Relaxed structures: P-3m1 SnS2(0001) on Cmce KO(111)

7 cells of SnS2(0001) on 2 of KO(111), with [1-540] along [10-1]; the film is strained by −0.7% and −4.8% in the plane and +3.2% along its normal. The learned potential PET-MAD placed the film on the substrate, for up to three pairs of terminations. DFT then relaxed up to 6 Å on each side of the interface, with the rest of the substrate held and the rest of the film rigid, and the same atoms of each slab alone.

The interface (40 K, 40 O, 56 S and 28 Sn atoms), relaxed in r2SCAN+rVV10:
164
Lattice="4.6252 8.017 0 -4.9752 8.017 0 0 0 56" pbc="T T F"
K -0.99 3.9 7.105
K -1.164 11.917 7.105
K -2.613 7.412 7.618
K 2.187 7.412 7.618
O 1.415 4.815 7.661
O 1.24 12.832 7.661
O -1.145 9.549 8.251
O 3.655 9.549 8.251
O -0.094 0.316 8.395
O -0.269 8.333 8.395
O -2.529 5.035 8.889
O 2.272 5.035 8.889
K -3.556 10.454 8.918
K 1.245 10.454 8.918
K -0.103 5.983 9.61
K -0.278 14 9.61
K -1.068 9.031 10.834
K 3.733 9.031 10.834
K -2.456 4.49 11.525
K 2.344 4.49 11.525
O -3.454 9.953 11.531
O 1.346 9.953 11.531
O -0.967 6.648 12.054
O 3.834 6.648 12.054
O -0.083 5.428 12.206
O -0.258 13.445 12.206
K -3.377 7.585 12.742
K 1.424 7.585 12.742
O -2.571 10.147 12.737
O 2.229 10.147 12.737
K 0.014 3.055 13.44
K -0.161 11.072 13.44
K -0.889 6.15 14.664
K -1.064 14.167 14.664
O -3.279 7.075 15.367
O 1.521 7.075 15.367
K -2.474 9.637 15.361
K 2.327 9.637 15.361
O -0.792 3.777 15.898
O -0.967 11.794 15.898
O 0.092 2.557 16.049
O -0.083 10.574 16.049
K 1.599 4.715 16.586
O -2.396 7.276 16.58
O 2.404 7.276 16.58
K 1.424 12.732 16.586
K -4.786 8.202 17.283
K 0.014 8.202 17.283
K -0.714 3.279 18.507
K -0.889 11.296 18.507
O 1.696 4.205 19.211
K -2.299 6.767 19.205
K 2.502 6.767 19.205
O 1.521 12.222 19.211
O -0.792 8.924 19.741
O 4.009 8.924 19.741
O -4.722 7.71 19.887
O 0.084 7.714 19.883
O -2.224 4.404 20.413
K -3.222 9.86 20.445
O -2.398 12.421 20.409
K 1.58 9.867 20.462
K 0.196 5.342 21.096
K 0.023 13.358 21.087
K -0.767 8.36 22.362
K 4 8.353 22.381
K -2.142 3.914 23.116
O -3.198 9.297 23.063
O 1.603 9.306 23.12
K -2.314 11.946 23.064
O -0.751 14.038 23.531
O -0.572 6.032 23.553
O 0.285 4.864 23.678
O 0.086 12.857 23.674
O -2.273 9.555 24.184
O 2.521 9.558 24.246
K -3.064 6.957 24.541
K 1.701 6.98 24.713
K 0.369 2.506 24.995
K 0.076 10.442 25.03
S -0.843 1.632 27.728
S -0.216 5.077 27.676
S 3.195 6.237 27.689
S -3.025 7.377 27.712
S 0.395 8.518 27.685
S -2.399 10.811 27.673
S 1.016 11.962 27.698
Sn 0.516 3.173 29.227
Sn -2.261 5.465 29.223
Sn 1.137 6.596 29.207
Sn -1.666 8.902 29.208
Sn 1.733 10.047 29.235
Sn -1.054 12.335 29.201
Sn -0.445 15.766 29.25
S -1.531 3.555 30.718
S 1.879 4.695 30.705
S -0.909 6.993 30.699
S 2.47 8.127 30.716
S -3.703 9.28 30.715
S -0.32 10.425 30.702
S 0.302 13.845 30.709
S -0.792 1.673 33.793
S -0.181 5.109 33.793
S 3.222 6.254 33.793
S -2.974 7.399 33.793
S 0.429 8.545 33.793
S -2.364 10.835 33.793
S 1.04 11.981 33.793
Sn 0.553 3.2 35.297
Sn -2.24 5.491 35.297
Sn 1.164 6.636 35.297
Sn -1.629 8.927 35.297
Sn 1.775 10.072 35.297
Sn -1.018 12.363 35.297
Sn -0.407 15.798 35.297
S -1.505 3.584 36.798
S 1.899 4.729 36.798
S -0.894 7.02 36.798
S 2.51 8.165 36.798
S -3.687 9.311 36.798
S -0.283 10.456 36.798
S 0.327 13.892 36.798
S -0.792 1.673 39.912
S -0.181 5.109 39.912
S 3.222 6.254 39.912
S -2.974 7.399 39.912
S 0.429 8.545 39.912
S -2.364 10.835 39.912
S 1.04 11.981 39.912
Sn 0.553 3.2 41.416
Sn -2.24 5.491 41.416
Sn 1.164 6.636 41.416
Sn -1.629 8.927 41.416
Sn 1.775 10.072 41.416
Sn -1.018 12.363 41.416
Sn -0.407 15.798 41.416
S -1.505 3.584 42.917
S 1.899 4.729 42.917
S -0.894 7.02 42.917
S 2.51 8.165 42.917
S -3.687 9.311 42.917
S -0.283 10.456 42.917
S 0.327 13.892 42.917
S -0.73 1.683 45.968
S -0.119 5.119 45.968
S 3.285 6.264 45.968
S -2.912 7.41 45.968
S 0.492 8.555 45.968
S -2.301 10.845 45.968
S 1.102 11.991 45.968
Sn 0.614 3.209 47.468
Sn -2.179 5.499 47.468
Sn 1.224 6.644 47.468
Sn -1.569 8.935 47.468
Sn 1.835 10.08 47.468
Sn -0.958 12.371 47.468
Sn -0.347 15.807 47.468
S -1.444 3.592 48.967
S 1.96 4.737 48.967
S -0.833 7.028 48.967
S 2.57 8.173 48.967
S -3.626 9.319 48.967
S -0.223 10.464 48.967
S 0.388 13.9 48.967

The strained slab of P-3m1 SnS2(0001) alone (56 S and 28 Sn atoms), relaxed in r2SCAN+rVV10:
84
Lattice="4.6252 8.017 0 -4.9752 8.017 0 0 0 34.56" pbc="T T F"
S -0.829 1.643 6.668
S -0.218 5.079 6.668
S 3.185 6.224 6.668
S -3.011 7.37 6.668
S 0.392 8.515 6.668
S -2.401 10.806 6.668
S 1.003 11.951 6.668
Sn 0.517 3.172 8.166
Sn -2.276 5.463 8.166
Sn 1.128 6.608 8.166
Sn -1.665 8.898 8.166
Sn 1.739 10.044 8.166
Sn -1.054 12.334 8.166
Sn -0.444 15.77 8.166
S -1.542 3.553 9.666
S 1.862 4.699 9.666
S -0.931 6.989 9.666
S 2.472 8.135 9.666
S -3.724 9.28 9.666
S -0.321 10.425 9.666
S 0.29 13.861 9.666
S -0.767 1.65 12.718
S -0.156 5.086 12.718
S 3.247 6.232 12.718
S -2.949 7.377 12.718
S 0.454 8.522 12.718
S -2.339 10.813 12.718
S 1.065 11.958 12.718
Sn 0.578 3.178 14.222
Sn -2.215 5.468 14.222
Sn 1.189 6.614 14.222
Sn -1.604 8.904 14.222
Sn 1.8 10.049 14.222
Sn -0.993 12.34 14.222
Sn -0.382 15.776 14.222
S -1.48 3.562 15.723
S 1.924 4.707 15.723
S -0.869 6.998 15.723
S 2.535 8.143 15.723
S -3.662 9.288 15.723
S -0.258 10.433 15.723
S 0.352 13.869 15.723
S -0.767 1.65 18.837
S -0.156 5.086 18.837
S 3.247 6.232 18.837
S -2.949 7.377 18.837
S 0.454 8.522 18.837
S -2.339 10.813 18.837
S 1.065 11.958 18.837
Sn 0.578 3.178 20.342
Sn -2.215 5.468 20.342
Sn 1.189 6.614 20.342
Sn -1.604 8.904 20.342
Sn 1.8 10.049 20.342
Sn -0.993 12.34 20.342
Sn -0.382 15.776 20.342
S -1.48 3.562 21.843
S 1.924 4.707 21.843
S -0.869 6.998 21.843
S 2.535 8.143 21.843
S -3.662 9.288 21.843
S -0.258 10.433 21.843
S 0.352 13.869 21.843
S -0.705 1.661 24.893
S -0.094 5.097 24.893
S 3.309 6.242 24.893
S -2.887 7.387 24.893
S 0.516 8.532 24.893
S -2.276 10.823 24.893
S 1.127 11.968 24.893
Sn 0.639 3.186 26.393
Sn -2.154 5.477 26.393
Sn 1.249 6.622 26.393
Sn -1.543 8.913 26.393
Sn 1.86 10.058 26.393
Sn -0.933 12.348 26.393
Sn -0.322 15.784 26.393
S -1.419 3.57 27.892
S 1.985 4.715 27.892
S -0.808 7.005 27.892
S 2.595 8.151 27.892
S -3.601 9.296 27.892
S -0.198 10.441 27.892
S 0.413 13.877 27.892
